Relaxed structures: BaScCuTe3

One point defect at a time was put into BaScCuTe3: Sc interstitial; H interstitial. The perfect cell has 36 atoms. Its lattice was held, and the atoms relaxed.

BaScCuTe3 (Cmcm), relaxed in r2SCAN+D3(BJ):
{"group": "Cmcm", "cell": {"a": 4.312, "b": 14.647, "c": 10.968}, "sites": [["Ba", "4c", 0, 0.2484, 0.25], ["Cu", "4c", 0, 0.4657, 0.75], ["Sc", "4a", 0, 0, 0], ["Te", "4c", 0, 0.0673, 0.75], ["Te", "8f", 0, 0.3672, 0.5522]]}

A neutral Sc interstitial in BaScCuTe3 (Cmcm), 36-atom cell, spin-polarized, relaxed in r2SCAN:
37
Lattice="6.512 7.4006 0 -6.512 7.4006 0 0 0 11.0518" pbc="T T T"
Sc -0.007 0.037 0.017
Sc 2.178 7.438 0.017
Sc -2.171 7.455 0.066
Te -4.373 9.382 0.587
Te 0.032 9.382 0.587
Te 4.341 9.38 0.59
Ba -2.171 11.125 2.504
Cu -4.339 7.817 2.65
Cu -0.002 7.817 2.65
Ba -0.039 3.699 2.728
Cu 4.341 7.913 2.75
Ba 2.209 11.099 2.728
Te -2.171 6.402 2.762
Te 2.181 6.405 2.774
Te -0.01 13.805 2.774
Te -4.435 9.311 4.811
Te 0.094 9.311 4.811
Te 4.341 9.336 4.933
Sc 2.185 7.382 5.538
Sc -0.014 14.782 5.538
Sc -2.171 7.171 5.559
Te -4.425 5.361 6.136
Te 0.084 5.361 6.136
Sc -2.171 10.103 6.12
Te 4.341 5.49 6.2
Te 0.022 1.009 8.279
Ba -2.171 3.734 8.282
Cu -4.372 6.858 8.251
Cu 0.031 6.858 8.251
Te -2.171 8.349 8.302
Te 2.149 8.409 8.279
Cu 4.341 7.004 8.373
Ba 2.082 3.819 8.584
Ba 0.089 11.22 8.584
Te -4.284 5.523 10.496
Te -0.057 5.523 10.496
Te 4.341 5.509 10.49

A neutral Sc interstitial in BaScCuTe3 (Cmcm), 36-atom cell, spin-polarized, relaxed in PBEsol:
37
Lattice="6.4086 7.2474 0 -6.4086 7.2474 0 0 0 10.8606" pbc="T T T"
Sc -0.011 0.032 0.017
Sc 2.147 7.279 0.017
Sc -2.136 7.306 0.074
Te -4.308 9.223 0.545
Te 0.036 9.223 0.545
Te 4.272 9.219 0.561
Ba -2.136 10.85 2.491
Cu -4.279 7.648 2.566
Cu 0.006 7.648 2.566
Ba -0.034 3.6 2.681
Te -2.136 6.249 2.724
Te 2.155 6.244 2.728
Cu 4.272 7.754 2.705
Ba 2.171 10.847 2.681
Te -0.019 13.492 2.728
Te -4.348 9.112 4.731
Te 0.076 9.112 4.731
Te 4.272 9.194 4.859
Sc 2.153 7.241 5.437
Sc 6.392 7.241 5.437
Sc -2.136 6.995 5.481
Te -4.354 5.21 6.005
Te 0.082 5.21 6.005
Sc -2.136 9.932 6.026
Te 4.272 5.403 6.119
Te 0.039 1.013 8.135
Ba -2.136 3.664 8.14
Cu -4.29 6.706 8.104
Cu 0.018 6.706 8.104
Te 2.097 8.261 8.135
Te -2.136 8.202 8.167
Cu 4.272 6.892 8.286
Ba 2.044 3.772 8.414
Ba 0.092 11.019 8.414
Te -4.211 5.379 10.335
Te -0.061 5.379 10.335
Te 4.272 5.354 10.34

A neutral Sc interstitial in BaScCuTe3 (Cmcm), 36-atom cell, spin-polarized, relaxed in r2SCAN+D3(BJ):
37
Lattice="6.4676 7.3234 0 -6.4676 7.3234 0 0 0 10.9684" pbc="T T T"
Sc -0.007 0.032 0.014
Sc 2.163 7.356 0.014
Sc -2.156 7.375 0.069
Te -4.343 9.3 0.571
Te 0.032 9.3 0.571
Te 4.312 9.298 0.571
Ba -2.156 10.991 2.511
Cu -4.316 7.744 2.629
Cu 0.005 7.744 2.629
Ba -0.039 3.662 2.701
Te -2.156 6.335 2.746
Cu 4.312 7.841 2.73
Ba 2.195 10.985 2.701
Te 2.171 6.329 2.752
Te -0.015 13.653 2.752
Te -4.412 9.231 4.783
Te 0.1 9.231 4.783
Te 4.312 9.266 4.903
Sc -2.156 7.094 5.522
Sc 2.167 7.312 5.492
Sc 6.457 7.312 5.492
Te -4.396 5.286 6.074
Te 0.084 5.286 6.074
Te 4.312 5.444 6.148
Sc -2.156 10.006 6.087
Te 0.027 1.005 8.216
Ba -2.156 3.695 8.219
Cu -4.343 6.775 8.188
Cu 0.031 6.775 8.188
Te -2.156 8.257 8.25
Te 2.129 8.329 8.216
Cu 4.312 6.932 8.327
Ba 2.071 3.779 8.502
Ba 0.085 11.102 8.502
Te -4.257 5.442 10.427
Te -0.055 5.442 10.427
Te 4.312 5.428 10.424

A neutral H interstitial in BaScCuTe3 (Cmcm), 36-atom cell, relaxed in r2SCAN:
37
Lattice="6.512 7.4006 0 -6.512 7.4006 0 0 0 11.0518" pbc="T T T"
Sc -2.25 7.406 0.05
Sc 2.133 7.406 0.05
Te -4.407 9.347 0.552
Te -0.059 9.343 0.585
Te 4.29 9.347 0.552
Cu -4.371 7.873 2.704
Cu 4.253 7.873 2.704
Ba -2.261 11.117 2.72
Ba 2.143 11.117 2.72
Te -0.059 13.816 2.741
Ba -0.059 3.575 2.754
Te -2.186 6.398 2.773
Te 2.069 6.398 2.773
Cu -0.059 7.928 2.776
Te -0.059 9.5 4.847
Te -4.338 9.278 4.909
Te 4.221 9.278 4.909
Sc 6.453 7.39 5.511
Sc -2.019 7.39 5.586
Sc 1.901 7.39 5.586
Te -0.059 5.132 6.009
Te -4.361 5.476 6.098
Te 4.243 5.476 6.098
H -0.059 7.674 6.498
Cu -0.059 6.952 7.956
Ba -0.059 11.162 8.243
Te -0.059 0.991 8.273
Ba -2.254 3.704 8.261
Ba 2.137 3.704 8.261
Cu -4.429 6.891 8.284
Cu 4.312 6.891 8.284
Te -2.26 8.387 8.323
Te 2.142 8.387 8.323
Te -0.059 5.557 10.277
Te -4.399 5.444 10.459
Te 4.281 5.444 10.459
Sc 6.453 7.379 11.025

A neutral H interstitial in BaScCuTe3 (Cmcm), 36-atom cell, relaxed in PBEsol:
37
Lattice="6.4086 7.2474 0 -6.4086 7.2474 0 0 0 10.8606" pbc="T T T"
Sc -2.214 7.243 0.052
Sc 2.098 7.243 0.052
Te -4.336 9.19 0.512
Te 4.22 9.19 0.512
Te -0.058 9.177 0.563
Cu -4.305 7.717 2.638
Cu 4.189 7.717 2.638
Ba -0.058 3.484 2.698
Te -2.151 6.256 2.739
Te 2.035 6.256 2.739
Ba -2.229 10.871 2.67
Ba 2.113 10.871 2.67
Te -0.058 13.515 2.69
Cu -0.058 7.784 2.753
Te -4.263 9.113 4.836
Te 4.147 9.113 4.836
Te -0.058 9.382 4.784
Sc 6.351 7.236 5.414
Sc -1.95 7.242 5.489
Sc 1.834 7.242 5.489
Te -0.058 4.982 5.898
Te -4.283 5.343 5.973
Te 4.168 5.343 5.973
H -0.058 7.508 6.329
Cu -0.058 6.764 7.852
Te -0.058 0.996 8.124
Ba -2.223 3.647 8.117
Ba 2.108 3.647 8.117
Cu -4.361 6.746 8.149
Cu 4.245 6.746 8.149
Ba -0.058 10.947 8.092
Te -2.214 8.222 8.183
Te 2.099 8.222 8.183
Te -0.058 5.387 10.155
Te -4.333 5.293 10.297
Te 4.217 5.293 10.297
Sc 6.351 7.23 10.83

A neutral H interstitial in BaScCuTe3 (Cmcm), 36-atom cell, relaxed in r2SCAN+D3(BJ):
37
Lattice="6.4676 7.3234 0 -6.4676 7.3234 0 0 0 10.9684" pbc="T T T"
Sc -2.233 7.327 0.047
Sc 2.117 7.327 0.047
Te -4.376 9.27 0.534
Te 4.26 9.27 0.534
Te -0.058 9.266 0.57
Ba -0.058 3.546 2.72
Cu -4.342 7.803 2.681
Cu 4.226 7.803 2.681
Ba -2.246 10.999 2.702
Ba 2.129 10.999 2.702
Te -0.058 13.669 2.72
Te -2.172 6.332 2.754
Te 2.055 6.332 2.754
Cu -0.058 7.862 2.761
Te -0.058 9.425 4.829
Te -4.31 9.202 4.881
Te 4.193 9.202 4.881
Sc -2.011 7.311 5.54
Sc 1.895 7.311 5.54
Sc 6.409 7.314 5.468
Te -0.058 5.061 5.957
Te -4.331 5.401 6.04
Te 4.214 5.401 6.04
H -0.058 7.585 6.439
Cu -0.058 6.861 7.905
Te -0.058 0.985 8.208
Ba -2.24 3.666 8.2
Ba 2.124 3.666 8.2
Cu -4.397 6.809 8.222
Cu 4.281 6.809 8.222
Ba -0.058 11.042 8.184
Te -2.241 8.301 8.261
Te 2.124 8.301 8.261
Te -0.058 5.47 10.224
Te -4.369 5.368 10.391
Te 4.252 5.368 10.391
Sc 6.409 7.304 10.941
